Relaxed structures: P4/mmm MnPt(101) on Fm-3m MgO(100)

2 cells of MnPt(101) on 6 of MgO(100), with [010] along [011]; the film is strained by +4.7% and −3.8% in the plane and −0.5% along its normal. The learned potential PET-MAD placed the film on the substrate, for up to three pairs of terminations. DFT then relaxed up to 6 Å on each side of the interface, with the rest of the substrate held and the rest of the film rigid, and the same atoms of each slab alone.

The interface (54 Mg, 24 Mn, 54 O and 24 Pt atoms), relaxed in r2SCAN+rVV10:
156
Lattice="5.9181 0 0 0 8.8772 0 0 0 44.8" pbc="T T F"
Mg 2.956 0 7.099
Mg 5.915 0 7.099
O 1.477 1.479 7.083
O 4.436 1.479 7.083
Mg 2.956 2.959 7.099
Mg 5.915 2.959 7.099
O 1.477 4.438 7.083
O 4.436 4.438 7.083
Mg 2.956 5.918 7.099
Mg 5.915 5.918 7.099
O 1.477 7.397 7.083
O 4.436 7.397 7.083
O 2.956 -0.001 9.206
O 5.915 -0.001 9.206
Mg 1.477 1.479 9.187
Mg 4.436 1.479 9.187
O 2.956 2.958 9.206
O 5.915 2.958 9.206
Mg 1.477 4.439 9.187
Mg 4.436 4.439 9.187
O 2.956 5.918 9.206
O 5.915 5.918 9.206
Mg 1.477 7.397 9.187
Mg 4.436 7.397 9.187
Mg 2.957 0 11.282
Mg 5.916 0 11.282
O 1.478 1.479 11.299
O 4.437 1.479 11.299
Mg 2.957 2.959 11.282
Mg 5.916 2.959 11.282
O 1.478 4.438 11.299
O 4.437 4.438 11.299
Mg 2.957 5.918 11.282
Mg 5.916 5.918 11.282
O 1.478 7.397 11.299
O 4.437 7.397 11.299
O 0 0 13.382
O 2.959 0 13.382
Mg 1.48 1.48 13.382
Mg 4.439 1.48 13.382
O 0 2.959 13.382
O 2.959 2.959 13.382
Mg 1.48 4.439 13.382
Mg 4.439 4.439 13.382
O 0 5.918 13.382
O 2.959 5.918 13.382
Mg 1.48 7.398 13.382
Mg 4.439 7.398 13.382
Mg 0 0 15.474
Mg 2.959 0 15.474
O 1.48 1.48 15.474
O 4.439 1.48 15.474
Mg 0 2.959 15.474
Mg 2.959 2.959 15.474
O 1.48 4.439 15.474
O 4.439 4.439 15.474
Mg 0 5.918 15.474
Mg 2.959 5.918 15.474
O 1.48 7.398 15.474
O 4.439 7.398 15.474
O 0 0 17.566
O 2.959 0 17.566
Mg 1.48 1.48 17.566
Mg 4.439 1.48 17.566
O 0 2.959 17.566
O 2.959 2.959 17.566
Mg 1.48 4.439 17.566
Mg 4.439 4.439 17.566
O 0 5.918 17.566
O 2.959 5.918 17.566
Mg 1.48 7.398 17.566
Mg 4.439 7.398 17.566
O 1.48 1.468 19.659
O 4.439 1.468 19.659
Mg 0 2.963 19.661
Mg 2.959 2.963 19.661
O 1.48 4.454 19.666
O 4.439 4.454 19.666
Mg 0 5.924 19.674
Mg 2.959 5.924 19.674
O 1.48 7.393 19.675
O 4.439 7.393 19.675
Mg 0 8.866 19.67
Mg 2.959 8.866 19.67
Mg 1.48 1.482 21.738
Mg 4.439 1.482 21.738
O 0 2.966 21.715
O 2.959 2.966 21.715
Mg 1.48 4.437 21.768
Mg 4.439 4.437 21.768
O 0 5.944 21.825
O 2.959 5.944 21.825
Mg 1.48 7.395 21.8
Mg 4.439 7.395 21.799
O 0 8.845 21.791
O 2.959 8.845 21.791
O 1.48 1.504 23.757
O 4.439 1.504 23.758
Mg 0 2.939 23.817
Mg 2.959 2.939 23.817
O 1.48 4.396 23.829
O 4.439 4.396 23.829
Mg 0 0.099 23.91
Mg 2.959 0.099 23.91
Mg 0 5.83 23.972
Mg 2.959 5.83 23.972
O 1.48 7.419 24.098
O 4.439 7.419 24.098
Mn 1.48 7.516 26.219
Mn 4.438 7.516 26.219
Mn 1.48 3.115 26.619
Mn 4.439 3.115 26.619
Pt 0 0.899 26.689
Pt 2.959 0.899 26.689
Pt 0 5.333 26.781
Pt 2.959 5.333 26.781
Pt 0 7.808 28.69
Pt 2.959 7.808 28.69
Mn 1.48 1.166 28.838
Mn 4.439 1.166 28.838
Pt 0 3.382 28.88
Pt 2.959 3.382 28.88
Mn 1.48 5.631 28.89
Mn 4.439 5.631 28.89
Mn 1.48 8.311 30.98
Mn 4.438 8.311 30.98
Pt 0 1.645 31.074
Pt 2.959 1.645 31.074
Mn 1.479 3.88 31.076
Mn 4.438 3.88 31.075
Pt 0 6.113 31.07
Pt 2.959 6.113 31.07
Mn 1.48 2.131 33.276
Mn 4.438 2.131 33.276
Pt 0 4.351 33.276
Pt 2.959 4.351 33.276
Mn 1.48 6.57 33.276
Mn 4.438 6.57 33.276
Pt 0 8.789 33.276
Pt 2.959 8.789 33.276
Mn 1.48 0.468 35.498
Mn 4.438 0.468 35.498
Pt 0 2.687 35.498
Pt 2.959 2.687 35.498
Mn 1.48 4.906 35.498
Mn 4.438 4.906 35.498
Pt 0 7.125 35.498
Pt 2.959 7.125 35.498
Pt 0 1.023 37.721
Pt 2.959 1.023 37.721
Mn 1.48 3.242 37.721
Mn 4.438 3.242 37.721
Pt 0 5.462 37.721
Pt 2.959 5.462 37.721
Mn 1.48 7.681 37.721
Mn 4.438 7.681 37.721

The strained slab of P4/mmm MnPt(101) alone (24 Mn and 24 Pt atoms), relaxed in r2SCAN+rVV10:
48
Lattice="5.9181 0 0 0 8.8772 0 0 0 25.6" pbc="T T F"
Mn 1.482 3.288 7.175
Mn 4.441 3.288 7.175
Mn 1.482 7.727 7.175
Mn 4.441 7.727 7.175
Pt 0.003 1.089 7.33
Pt 2.962 1.089 7.33
Pt 0.003 5.528 7.33
Pt 2.962 5.528 7.33
Mn 1.482 1.459 9.456
Mn 4.441 1.459 9.456
Pt 0.002 3.662 9.475
Pt 2.962 3.662 9.475
Mn 1.482 5.897 9.456
Mn 4.441 5.897 9.456
Pt 0.002 8.1 9.475
Pt 2.962 8.1 9.475
Pt 0.003 1.95 11.703
Pt 2.962 1.95 11.703
Mn 1.482 4.176 11.683
Mn 4.441 4.176 11.683
Pt 0.003 6.389 11.703
Pt 2.962 6.389 11.703
Mn 1.482 8.615 11.683
Mn 4.441 8.615 11.683
Pt 0.003 0.208 13.912
Pt 2.962 0.208 13.912
Mn 1.482 2.428 13.912
Mn 4.441 2.428 13.912
Pt 0.003 4.647 13.912
Pt 2.962 4.647 13.912
Mn 1.482 6.866 13.912
Mn 4.441 6.866 13.912
Mn 1.482 0.764 16.134
Mn 4.441 0.764 16.134
Pt 0.003 2.983 16.134
Pt 2.962 2.983 16.134
Mn 1.482 5.202 16.134
Mn 4.441 5.202 16.134
Pt 0.003 7.421 16.134
Pt 2.962 7.421 16.134
Pt 0.003 1.319 18.357
Pt 2.962 1.319 18.357
Mn 1.482 3.538 18.357
Mn 4.441 3.538 18.357
Pt 0.003 5.758 18.357
Pt 2.962 5.758 18.357
Mn 1.482 7.977 18.357
Mn 4.441 7.977 18.357
